Relaxed crystal structures

Nb2Se3 (P6322), relaxed in r2SCAN:
{"group": "P6_322", "cell": {"a": 6.067, "c": 13.243}, "sites": [["Nb", "2c", "1/3", "2/3", 0.25], ["Nb", "2a", 0, 0, 0], ["Nb", "4f", "1/3", "2/3", 1.0003], ["Se", "12i", 0.3331, 0.0042, 0.3748]]}

Nb3Mn5Al2 (I4/m), relaxed in r2SCAN:
{"group": "I4/m", "cell": {"a": 9.826, "c": 6.275}, "sites": [["Nb", "2a", 0, 0, 0], ["Nb", "2b", 0, 0, 0.5], ["Nb", "8h", 0.6928, 0.8959, 0], ["Al", "8h", 0.2019, 0.3995, 0], ["Mn", "4d", 0, 0.5, 0.25], ["Mn", "16i", 0.1967, 0.9027, 0.241]]}

TiNb5Mn9Sn5 (I-4), relaxed in r2SCAN:
{"group": "I-4", "cell": {"a": 10.198, "c": 6.426}, "sites": [["Sn", "2a", 0, 0, 0], ["Sn", "8g", 0.2002, 0.3983, -0.0022], ["Nb", "2b", 0, 0, 0.5], ["Nb", "8g", 0.7024, 0.8986, 0.0031], ["Ti", "2c", 0, 0.5, 0.25], ["Mn", "2d", 0, 0.5, 0.75], ["Mn", "8g", 0.1986, 0.9008, 0.2514], ["Mn", "8g", 0.2013, 0.9019, 0.7482]]}

TiTaNb4Mn9Sn5 (I-4), relaxed in r2SCAN:
{"group": "I-4", "cell": {"a": 10.184, "c": 6.416}, "sites": [["Sn", "2a", 0, 0, 0], ["Sn", "8g", 0.1991, 0.3967, -0.0022], ["Ta", "2b", 0, 0, 0.5], ["Nb", "8g", 0.7026, 0.8984, 0.0032], ["Ti", "2c", 0, 0.5, 0.25], ["Mn", "2d", 0, 0.5, 0.75], ["Mn", "8g", 0.1975, 0.902, 0.2537], ["Mn", "8g", 0.2001, 0.9031, 0.7458]]}

ZrTaNb4Mn9Sn5 (I-4), relaxed in r2SCAN:
{"group": "I-4", "cell": {"a": 10.259, "c": 6.473}, "sites": [["Sn", "2a", 0, 0, 0], ["Sn", "8g", 0.2031, 0.3929, -0.0083], ["Ta", "2b", 0, 0, 0.5], ["Nb", "8g", 0.7063, 0.8966, 0.0072], ["Zr", "2c", 0, 0.5, 0.25], ["Mn", "2d", 0, 0.5, 0.75], ["Mn", "8g", 0.1958, 0.9037, 0.2542], ["Mn", "8g", 0.2008, 0.9066, 0.7463]]}

TiNb5Mn9Sn4Ge (I-4), relaxed in r2SCAN:
{"group": "I-4", "cell": {"a": 10.109, "c": 6.397}, "sites": [["Ge", "2a", 0, 0, 0], ["Sn", "8g", 0.2029, 0.398, -0.0022], ["Nb", "2b", 0, 0, 0.5], ["Nb", "8g", 0.7021, 0.8967, 0.0032], ["Ti", "2c", 0, 0.5, 0.25], ["Mn", "2d", 0, 0.5, 0.75], ["Mn", "8g", 0.1926, 0.9055, 0.2396], ["Mn", "8g", 0.1957, 0.9067, 0.76]]}
